Relaxed structures: Ibam SiS2(100) on F-43m CdTe(111)B

3 cells of SiS2(100) on 8 of CdTe(111)B, with [010] along [10-1]; the film is strained by −2.8% and −3.5% in the plane and +2.1% along its normal. The learned potential PET-MAD placed the film on the substrate, for up to three pairs of terminations. DFT then relaxed up to 6 Å on each side of the interface, with the rest of the substrate held and the rest of the film rigid, and the same atoms of each slab alone.

The strained slab of Ibam SiS2(100) alone (84 S and 42 Si atoms), relaxed in r2SCAN+rVV10:
126
Lattice="9.2304 0 0 0 15.9876 0 0 0 33.6" pbc="T T F"
S 5.789 2.502 6.979
S 3.489 5.167 6.972
S 5.789 7.832 6.979
S 3.489 10.496 6.972
S 5.789 13.161 6.979
S 3.489 15.825 6.972
Si 4.636 1.17 8.154
Si 4.636 3.834 8.154
Si 4.636 6.499 8.154
Si 4.636 9.164 8.154
Si 4.636 11.828 8.154
Si 4.636 14.493 8.154
S 3.479 2.502 9.33
S 5.787 5.167 9.337
S 3.479 7.831 9.33
S 5.787 10.496 9.337
S 3.479 13.16 9.33
S 5.787 15.825 9.337
S 8.122 2.499 9.913
S 1.157 5.163 9.915
S 8.122 7.828 9.913
S 1.157 10.492 9.915
S 8.122 13.157 9.913
S 1.157 15.822 9.915
Si 0.024 1.166 11.111
Si 0.024 3.83 11.111
Si 0.024 6.495 11.111
Si 0.024 9.16 11.111
Si 0.024 11.824 11.111
Si 0.024 14.489 11.111
S 1.162 2.498 12.303
S 8.114 5.162 12.301
S 1.162 7.827 12.303
S 8.114 10.492 12.301
S 1.162 13.156 12.303
S 8.114 15.821 12.301
S 5.774 2.492 12.752
S 3.509 5.157 12.752
S 5.774 7.821 12.752
S 3.509 10.486 12.752
S 5.774 13.15 12.752
S 3.509 15.815 12.752
Si 4.641 1.16 13.947
Si 4.641 3.824 13.946
Si 4.641 6.49 13.947
Si 4.641 9.153 13.946
Si 4.641 11.819 13.947
Si 4.641 14.482 13.946
S 3.512 2.492 15.144
S 5.768 5.157 15.145
S 3.512 7.821 15.144
S 5.768 10.486 15.145
S 3.512 13.151 15.144
S 5.768 15.815 15.145
S 8.124 2.492 15.601
S 1.158 5.156 15.601
S 8.124 7.821 15.601
S 1.158 10.485 15.601
S 8.124 13.151 15.601
S 1.158 15.815 15.601
Si 0.026 1.159 16.796
Si 0.026 3.825 16.796
Si 0.026 6.488 16.796
Si 0.026 9.154 16.796
Si 0.026 11.818 16.796
Si 0.026 14.483 16.796
S 1.153 2.492 17.994
S 8.127 5.157 17.993
S 1.153 7.822 17.994
S 8.127 10.486 17.993
S 1.153 13.151 17.994
S 8.127 15.815 17.993
S 5.774 2.492 18.45
S 3.509 5.157 18.451
S 5.774 7.821 18.45
S 3.509 10.486 18.451
S 5.774 13.15 18.45
S 3.509 15.815 18.451
Si 4.641 1.16 19.645
Si 4.641 3.824 19.645
Si 4.641 6.49 19.645
Si 4.641 9.153 19.645
Si 4.641 11.819 19.645
Si 4.641 14.482 19.645
S 3.512 2.492 20.842
S 5.768 5.157 20.843
S 3.512 7.821 20.842
S 5.768 10.486 20.843
S 3.512 13.151 20.842
S 5.768 15.815 20.843
S 8.114 2.497 21.302
S 1.162 5.162 21.296
S 8.114 7.826 21.302
S 1.162 10.491 21.296
S 8.114 13.155 21.302
S 1.162 15.82 21.296
Si 0.026 1.165 22.488
Si 0.024 3.831 22.487
Si 0.026 6.494 22.488
Si 0.024 9.16 22.487
Si 0.026 11.823 22.488
Si 0.024 14.489 22.487
S 1.158 2.499 23.682
S 8.127 5.163 23.687
S 1.158 7.828 23.682
S 8.127 10.492 23.687
S 1.158 13.158 23.682
S 8.127 15.821 23.687
S 5.78 2.503 24.261
S 3.475 5.166 24.276
S 5.78 7.832 24.261
S 3.475 10.495 24.276
S 5.78 13.161 24.261
S 3.475 15.825 24.276
Si 4.634 1.171 25.443
Si 4.635 3.834 25.444
Si 4.634 6.5 25.443
Si 4.635 9.163 25.444
Si 4.634 11.829 25.443
Si 4.635 14.493 25.444
S 3.487 2.502 26.63
S 5.795 5.168 26.616
S 3.487 7.832 26.63
S 5.795 10.497 26.616
S 3.487 13.161 26.63
S 5.795 15.827 26.616

The interface (48 Cd, 84 S, 42 Si and 48 Te atoms), relaxed in r2SCAN+rVV10:
222
Lattice="9.2304 0 0 0 15.9876 0 0 0 60.48" pbc="T T F"
Te 2.315 3.997 7.866
Te 6.93 11.991 7.866
Cd 2.31 1.56 9.554
Cd 0.207 5.221 9.562
Cd 4.422 5.212 9.56
Cd 6.926 9.554 9.554
Cd 4.823 13.214 9.562
Cd 9.037 13.206 9.56
Te 6.926 6.665 10.217
Te 2.311 14.659 10.217
Cd 6.931 1.343 10.67
Cd 2.316 9.337 10.67
Te 0.034 2.684 10.878
Te 4.593 2.676 10.88
Te 2.314 6.642 10.877
Te 4.649 10.678 10.878
Te 9.208 10.67 10.88
Te 6.929 14.635 10.877
Cd 0 2.665 13.649
Cd 4.615 2.665 13.649
Cd 2.308 6.661 13.649
Cd 6.923 6.661 13.649
Cd 0 10.658 13.649
Cd 4.615 10.658 13.649
Cd 2.308 14.655 13.649
Cd 6.923 14.655 13.649
Te 0 0 14.591
Te 4.615 0 14.591
Te 2.308 3.997 14.591
Te 6.923 3.997 14.591
Te 0 7.994 14.591
Te 4.615 7.994 14.591
Te 2.308 11.991 14.591
Te 6.923 11.991 14.591
Cd 0 0 17.418
Cd 4.615 0 17.418
Cd 2.308 3.997 17.418
Cd 6.923 3.997 17.418
Cd 0 7.994 17.418
Cd 4.615 7.994 17.418
Cd 2.308 11.991 17.418
Cd 6.923 11.991 17.418
Te 2.308 1.332 18.36
Te 6.923 1.332 18.36
Te 0 5.329 18.36
Te 4.615 5.329 18.36
Te 2.308 9.326 18.36
Te 6.923 9.326 18.36
Te 0 13.323 18.36
Te 4.615 13.323 18.36
Cd 2.308 1.332 21.186
Cd 6.923 1.332 21.186
Cd 0 5.329 21.186
Cd 4.615 5.329 21.186
Cd 2.308 9.326 21.186
Cd 6.923 9.326 21.186
Cd 0 13.323 21.186
Cd 4.615 13.323 21.186
Te 0 2.665 22.128
Te 4.615 2.665 22.128
Te 2.308 6.661 22.128
Te 6.923 6.661 22.128
Te 0 10.658 22.128
Te 4.615 10.658 22.128
Te 2.308 14.655 22.128
Te 6.923 14.655 22.128
Cd 9.181 2.64 24.945
Cd 4.617 2.738 24.948
Cd 2.295 6.696 24.947
Cd 6.928 14.63 24.944
Cd 6.945 6.674 24.956
Cd 4.606 10.642 24.952
Cd 9.195 10.699 24.961
Cd 2.344 14.632 24.951
Te 4.625 0.058 25.841
Te 2.305 11.974 25.826
Te 2.255 3.993 25.863
Te 6.928 4.021 25.852
Te 4.633 7.984 25.938
Te 9.223 8.04 25.95
Te 0.033 15.96 25.883
Te 6.878 11.979 25.973
Cd 2.183 4.593 28.603
Cd 2.312 11.94 28.629
Cd 8.774 15.576 28.629
Cd 5.185 15.868 28.581
Cd 6.957 4.028 28.665
Cd 4.113 7.606 28.698
Cd 0.56 7.783 28.713
Cd 6.763 12.654 28.752
Te 7.094 1.428 29.811
Te 4.6 5.132 29.813
Te 0.029 13.14 29.827
Te 4.37 13.538 29.8
Te 9.12 5.387 29.916
Te 2.427 9.414 29.94
S 5.819 11.548 32.353
S 7.548 14.742 32.519
S 7.872 8.661 32.67
S 7.183 3.673 32.928
S 4.878 0.975 33.098
S 5.109 6.548 33.182
Si 6.828 13.026 33.514
Si 7.017 10.339 33.63
Si 6.292 15.646 33.988
Si 6.599 7.727 34.121
Si 6.09 2.346 34.181
Si 6.214 5.06 34.213
S 8.363 11.805 34.359
S 5.533 13.93 34.965
S 5.873 9.407 35.174
S 7.31 1 35.286
S 7.555 6.279 35.336
S 5.052 3.737 35.408
S 0.595 9.005 35.829
S 2.854 11.696 35.752
S 0.601 14.418 35.817
S 2.84 1.108 35.93
S 2.819 6.315 35.903
S 0.514 3.696 35.965
Si 1.736 10.374 36.972
Si 1.736 13.036 36.956
Si 1.661 5.04 37.139
Si 1.725 7.703 37.06
Si 1.729 15.705 37.065
Si 1.667 2.376 37.156
S 0.58 11.711 38.142
S 2.912 9.068 38.164
S 2.913 14.332 38.158
S 0.561 0.982 38.307
S 0.57 6.432 38.308
S 2.773 3.717 38.367
S 5.192 1.046 38.715
S 7.457 3.71 38.715
S 5.192 6.375 38.715
S 7.457 9.039 38.715
S 5.192 11.704 38.715
S 7.457 14.368 38.715
Si 6.324 2.378 39.91
Si 6.324 5.042 39.909
Si 6.324 7.708 39.91
Si 6.324 10.371 39.909
Si 6.324 13.037 39.91
Si 6.324 15.7 39.909
S 7.451 1.046 41.108
S 5.195 3.71 41.107
S 7.451 6.375 41.108
S 5.195 9.04 41.107
S 7.451 11.704 41.108
S 5.195 14.369 41.107
S 2.841 1.045 41.564
S 0.577 3.71 41.564
S 2.841 6.374 41.564
S 0.577 9.039 41.564
S 2.841 11.703 41.564
S 0.577 14.369 41.564
Si 1.709 2.377 42.758
Si 1.709 5.043 42.759
Si 1.709 7.706 42.758
Si 1.709 10.372 42.759
Si 1.709 13.036 42.758
Si 1.709 15.701 42.759
S 0.58 1.046 43.956
S 2.836 3.71 43.957
S 0.58 6.375 43.956
S 2.836 9.04 43.957
S 0.58 11.704 43.956
S 2.836 14.369 43.957
S 5.192 1.046 44.414
S 7.457 3.71 44.413
S 5.192 6.375 44.414
S 7.457 9.039 44.413
S 5.192 11.704 44.414
S 7.457 14.368 44.413
Si 6.324 2.378 45.608
Si 6.324 5.042 45.608
Si 6.324 7.708 45.608
Si 6.324 10.371 45.608
Si 6.324 13.037 45.608
Si 6.324 15.7 45.608
S 7.451 1.046 46.806
S 5.195 3.71 46.805
S 7.451 6.375 46.806
S 5.195 9.04 46.805
S 7.451 11.704 46.806
S 5.195 14.369 46.805
S 2.845 1.051 47.259
S 0.567 3.715 47.265
S 2.845 6.38 47.259
S 0.567 9.044 47.265
S 2.845 11.709 47.259
S 0.567 14.373 47.265
Si 1.709 2.383 48.451
Si 1.707 5.049 48.45
Si 1.709 7.712 48.451
Si 1.707 10.378 48.45
Si 1.709 13.041 48.451
Si 1.707 15.707 48.45
S 0.579 1.051 49.65
S 2.841 3.717 49.645
S 0.579 6.381 49.65
S 2.841 9.046 49.645
S 0.579 11.71 49.65
S 2.841 14.376 49.645
S 5.158 1.055 50.239
S 7.463 3.721 50.224
S 5.158 6.384 50.239
S 7.463 9.05 50.224
S 5.158 11.713 50.239
S 7.463 14.379 50.224
Si 6.317 2.389 51.406
Si 6.319 5.052 51.407
Si 6.317 7.718 51.406
Si 6.319 10.381 51.407
Si 6.317 13.047 51.406
Si 6.319 15.71 51.407
S 7.478 1.057 52.579
S 5.17 3.72 52.593
S 7.478 6.386 52.579
S 5.17 9.05 52.593
S 7.478 11.715 52.579
S 5.17 14.379 52.593
